Relaxed structures: Fd-3m LiGa(110) on P42/nmc HfO2(100)

2 cells of LiGa(110) on 3 of HfO2(100), with [001] along [011]; the film is strained by +2.8% and +0.6% in the plane and −0.4% along its normal. The learned potential PET-MAD placed the film on the substrate, for up to three pairs of terminations. DFT then relaxed up to 6 Å on each side of the interface, with the rest of the substrate held and the rest of the film rigid, and the same atoms of each slab alone.

The interface (24 Ga, 33 Hf, 24 Li and 66 O atoms), relaxed in r2SCAN+rVV10:
147
Lattice="3.5642 5.1523 0 -7.1284 5.1523 0 0 0 46.08" pbc="T T F"
O -5.347 6.063 7.111
O -1.782 6.063 7.111
O 1.782 6.063 7.111
O -1.783 3.343 7.177
O 1.781 3.343 7.177
O -1.783 8.495 7.177
Hf -0.001 2.046 7.452
Hf -3.565 7.199 7.452
Hf -0.001 7.199 7.452
Hf -5.346 4.676 8.716
Hf -1.782 4.676 8.716
Hf 1.782 4.676 8.716
O 0.001 0.693 8.964
O -3.565 3.313 9.01
O -0.001 3.313 9.01
O -3.563 5.846 8.964
O 0.001 5.846 8.964
O -3.565 8.465 9.01
O -5.348 4.135 10.777
O -1.784 4.135 10.777
O 1.78 4.135 10.777
O -1.782 1.568 10.933
Hf 0.002 2.522 10.943
O -5.346 6.72 10.933
O -1.782 6.72 10.933
Hf -3.562 7.675 10.943
Hf 0.002 7.675 10.943
O 0 1.038 12.616
O -3.564 3.615 12.616
O 0 3.614 12.616
Hf -5.346 5.152 12.616
Hf -1.782 5.152 12.616
Hf 1.782 5.152 12.616
O -3.564 6.191 12.616
O 0 6.191 12.616
O -3.564 8.767 12.616
O -1.782 1.538 14.398
Hf -3.564 2.576 14.398
Hf 0 2.576 14.398
O -5.346 4.114 14.398
O -1.782 4.114 14.398
O 1.782 4.114 14.398
O -5.346 6.69 14.398
O -1.782 6.69 14.398
Hf -3.564 7.728 14.398
O 0 1.038 16.18
O -3.564 3.615 16.18
O 0 3.614 16.18
Hf -5.346 5.152 16.18
Hf -1.782 5.152 16.18
Hf 1.782 5.152 16.18
O -3.564 6.191 16.18
O 0 6.191 16.18
O -3.564 8.767 16.18
O -1.782 1.538 17.962
Hf -3.564 2.576 17.962
Hf 0 2.576 17.962
O -5.346 4.114 17.962
O -1.782 4.114 17.962
O 1.782 4.114 17.962
O -5.346 6.69 17.962
O -1.782 6.69 17.962
Hf -3.564 7.728 17.962
O 0 1.038 19.744
O -3.564 3.615 19.744
O 0 3.614 19.744
Hf -5.346 5.152 19.744
Hf -1.782 5.152 19.744
Hf 1.782 5.152 19.744
O -3.564 6.191 19.744
O 0 6.191 19.744
O -3.564 8.767 19.744
O -1.779 1.563 21.446
Hf -3.544 2.594 21.517
Hf -0.017 2.561 21.489
O -5.367 4.135 21.516
O 1.798 4.116 21.528
Hf -3.555 7.708 21.501
O -1.79 4.133 21.552
O -5.375 6.693 21.606
O -1.749 6.698 21.559
O -3.666 3.616 23.318
O 0.047 3.569 23.294
O -3.525 6.149 23.347
O -3.55 8.754 23.278
Hf 1.762 4.927 23.414
Hf -5.378 5.056 23.446
Hf -1.695 5.142 23.374
O 0.131 6.194 23.411
O -0.167 1.014 23.509
O -1.743 3.88 24.973
O -5.358 6.502 25.013
Hf -3.556 7.579 24.983
Hf -0.069 2.445 25.063
Hf -3.572 2.615 25.072
O 1.813 3.847 25.137
O -1.712 6.549 25.091
O -1.864 9.038 25.16
O -1.887 1.475 25.674
Li -1.782 5.207 26.3
Li -5.328 5.172 26.485
Li 1.822 4.851 26.638
Li -2.031 1.944 27.616
Ga -3.852 6.997 27.868
Ga 0.636 1.905 28.034
Ga -3.23 4.203 27.991
Ga -0.454 4.169 28.182
Li -2.076 5.773 29.743
Li -4.891 5.53 29.794
Ga -0.42 0.401 29.92
Li 1.508 3.169 30.022
Ga 0.559 5.665 30.031
Ga -3.006 8.234 29.985
Ga -3.978 2.976 30.067
Li -1.32 2.921 30.174
Ga 0.52 1.749 32.206
Li -5.67 4.331 32.177
Ga -3.01 4.345 32.2
Ga -0.355 4.309 32.243
Li 2.347 4.348 32.205
Ga -3.964 6.899 32.188
Li -1.316 6.864 32.189
Li -2.191 1.737 32.27
Ga -0.363 0.47 34.413
Ga -3.927 3.047 34.413
Li -1.252 3.046 34.416
Li 1.411 3.021 34.413
Li -4.816 5.622 34.416
Li -2.153 5.597 34.413
Ga 0.522 5.595 34.414
Ga -3.042 8.171 34.414
Li -2.128 1.773 36.543
Li -5.692 4.349 36.543
Li 2.289 4.299 36.543
Li -1.275 6.875 36.543
Ga 0.539 1.765 36.631
Ga -3.025 4.341 36.631
Ga -0.382 4.304 36.636
Ga -3.946 6.88 36.636
Ga -0.414 0.382 38.724
Ga -3.978 2.958 38.724
Ga 0.58 5.69 38.726
Ga -2.984 8.266 38.726
Li -1.341 2.913 38.969
Li 1.501 3.16 38.953
Li -4.905 5.489 38.969
Li -2.063 5.737 38.953

The strained slab of Fd-3m LiGa(110) alone (24 Ga and 24 Li atoms), relaxed in r2SCAN+rVV10:
48
Lattice="3.5642 5.1523 0 -7.1284 5.1523 0 0 0 25.6" pbc="T T F"
Li -2.03 1.911 7
Li 2.231 4.191 7.005
Li -5.595 4.486 7.001
Li -1.334 6.766 7.001
Ga 0.599 1.842 7.373
Ga -0.399 4.257 7.373
Ga -2.965 4.418 7.373
Ga -3.964 6.834 7.373
Ga -0.367 0.446 9.408
Ga -3.932 3.022 9.408
Ga 0.567 5.653 9.408
Ga -2.998 8.229 9.408
Li -1.266 3.007 9.523
Li 1.464 3.091 9.524
Li -4.829 5.583 9.523
Li -2.099 5.668 9.523
Li -2.137 1.739 11.677
Ga 0.546 1.748 11.688
Li -5.701 4.316 11.677
Ga -3.018 4.324 11.688
Ga -0.347 4.349 11.689
Li 2.337 4.358 11.676
Ga -3.911 6.925 11.689
Li -1.227 6.934 11.675
Ga -0.343 0.485 13.884
Li 1.431 3.036 13.885
Ga -3.908 3.062 13.884
Li -1.232 3.06 13.887
Li -4.797 5.637 13.887
Li -2.133 5.612 13.885
Ga 0.542 5.61 13.885
Ga -3.023 8.186 13.885
Li -2.108 1.788 16.014
Li 2.309 4.314 16.014
Li -5.672 4.364 16.014
Li -1.255 6.89 16.014
Ga 0.559 1.78 16.103
Ga -0.362 4.319 16.108
Ga -3.005 4.356 16.103
Ga -3.927 6.895 16.108
Ga -0.394 0.397 18.195
Ga -3.958 2.973 18.195
Ga 0.6 5.705 18.197
Ga -2.965 8.281 18.197
Li -1.322 2.927 18.44
Li 1.521 3.175 18.424
Li -4.886 5.504 18.44
Li -2.043 5.751 18.424
